Relaxed structures: InAs/Al0.5625Ga0.4375P0.0625Sb0.9375 on InP(001)

Each layer is strained to the substrate's lattice, and an alloy is one quasirandom cell.

Bulk Al0.5625Ga0.4375P0.0625Sb0.9375, strained in its (001) plane (9 Al, 7 Ga, 1 P and 15 Sb atoms), relaxed in r2SCAN+rVV10:
32
Lattice="8.3226 0 0 0 8.3226 0 0 0 12.5863" pbc="T T T"
Al 0.016 8.318 0.735
Ga 4.143 8.318 0.747
Ga 4.166 4.161 0.776
Al 8.316 4.161 0.766
Sb 2.084 0.001 2.346
Sb 2.084 4.158 2.341
Sb 6.236 4.161 2.355
Sb 6.234 8.314 2.359
Al 2.084 2.083 3.937
Al 2.083 6.237 3.928
Al 6.232 2.102 3.974
Ga 6.232 6.212 3.963
Sb 0.012 6.206 5.535
Sb 4.143 6.207 5.548
Sb 0.019 2.121 5.554
Sb 4.135 2.118 5.567
Al 4.162 8.317 7.091
Al 8.321 8.317 7.081
Al 0.154 4.17 7.223
Ga 4.036 4.17 7.211
Sb 6.241 0.001 8.68
P 2.095 4.174 8.65
Sb 6.239 4.16 8.666
Sb 2.081 8.315 8.668
Al 2.089 2.242 10.086
Ga 2.09 6.102 10.105
Ga 6.232 2.088 10.242
Ga 6.233 6.235 10.235
Sb 0.033 2.102 11.741
Sb 0.031 6.216 11.735
Sb 4.13 2.101 11.77
Sb 4.132 6.216 11.763

A superlattice of the two layers (14 Al, 24 As, 10 Ga, 24 In, 1 P and 23 Sb atoms), relaxed in r2SCAN:
96
Lattice="8.3226 0 0 0 8.3226 0 0 0 37.8028" pbc="T T T"
In 4.169 4.167 0.816
In 8.313 4.167 0.808
In 4.166 8.318 0.826
In 8.317 8.319 0.817
As 6.243 0 2.397
As 2.077 4.164 2.379
As 6.243 4.162 2.393
As 2.077 8.32 2.387
In 2.078 2.082 3.96
In 6.241 2.082 3.969
In 2.078 6.241 3.964
In 6.242 6.242 3.971
As 0.001 2.081 5.54
As 4.157 2.081 5.538
As 0 6.242 5.542
As 4.158 6.242 5.54
In 4.159 0.001 7.114
In 8.321 0.001 7.115
In 4.159 4.161 7.114
In 8.321 4.161 7.115
As 2.079 0 8.689
As 6.24 0 8.689
As 2.079 4.161 8.688
As 6.24 4.161 8.689
In 2.079 2.081 10.262
In 6.24 2.082 10.264
In 2.079 6.242 10.262
In 6.24 6.242 10.264
As 0 2.082 11.838
As 4.159 2.082 11.837
As 0 6.24 11.838
As 4.158 6.24 11.837
In 0.001 0 13.409
In 4.158 0 13.408
In 0.001 4.161 13.415
In 4.157 4.161 13.414
As 2.08 0.001 14.986
As 6.239 0 14.978
As 2.08 4.159 14.998
As 6.24 4.161 14.984
In 2.084 2.074 16.569
In 6.235 2.077 16.551
In 2.085 6.247 16.564
In 6.236 6.244 16.551
As 8.31 2.071 18.15
As 8.314 6.249 18.146
As 4.17 2.072 18.158
As 4.168 6.248 18.155
Ga 4.166 4.162 19.501
Al 8.317 4.162 19.464
Ga 4.182 8.319 19.529
Al 8.302 8.318 19.497
Sb 2.077 0.001 21.071
Sb 2.074 4.159 21.055
Sb 6.247 4.156 21.076
Sb 6.245 8.315 21.155
Al 2.083 6.235 22.646
Al 2.083 2.085 22.655
Al 6.237 2.116 22.718
Ga 6.237 6.193 22.702
Sb 0.028 2.126 24.281
Sb 4.131 2.122 24.288
Sb 0.02 6.2 24.262
Sb 4.139 6.202 24.269
Al 0.002 8.317 25.798
Al 4.162 8.317 25.804
Al 0.16 4.17 25.946
Ga 4.034 4.169 25.931
Sb 6.242 0.002 27.391
P 2.097 4.174 27.365
Sb 6.24 4.16 27.378
Sb 2.083 8.315 27.382
Al 2.091 2.245 28.792
Ga 2.091 6.098 28.814
Ga 6.234 6.234 28.945
Ga 6.233 2.089 28.953
Sb 0.039 2.111 30.446
Sb 0.036 6.209 30.441
Sb 4.126 2.11 30.474
Sb 4.129 6.211 30.468
Al 0.032 8.319 32.005
Ga 4.127 8.319 32.018
Ga 4.167 4.163 32.079
Al 8.319 4.162 32.069
Sb 2.081 0.001 33.638
Sb 6.237 8.315 33.581
Sb 2.085 4.16 33.652
Sb 6.237 4.162 33.66
Al 2.085 2.077 35.242
Al 6.232 2.057 35.226
Al 2.086 6.245 35.235
Ga 6.235 6.257 35.216
Sb 4.164 2.074 36.818
Sb 8.314 2.074 36.805
Sb 4.171 6.249 36.805
Sb 8.31 6.249 36.793
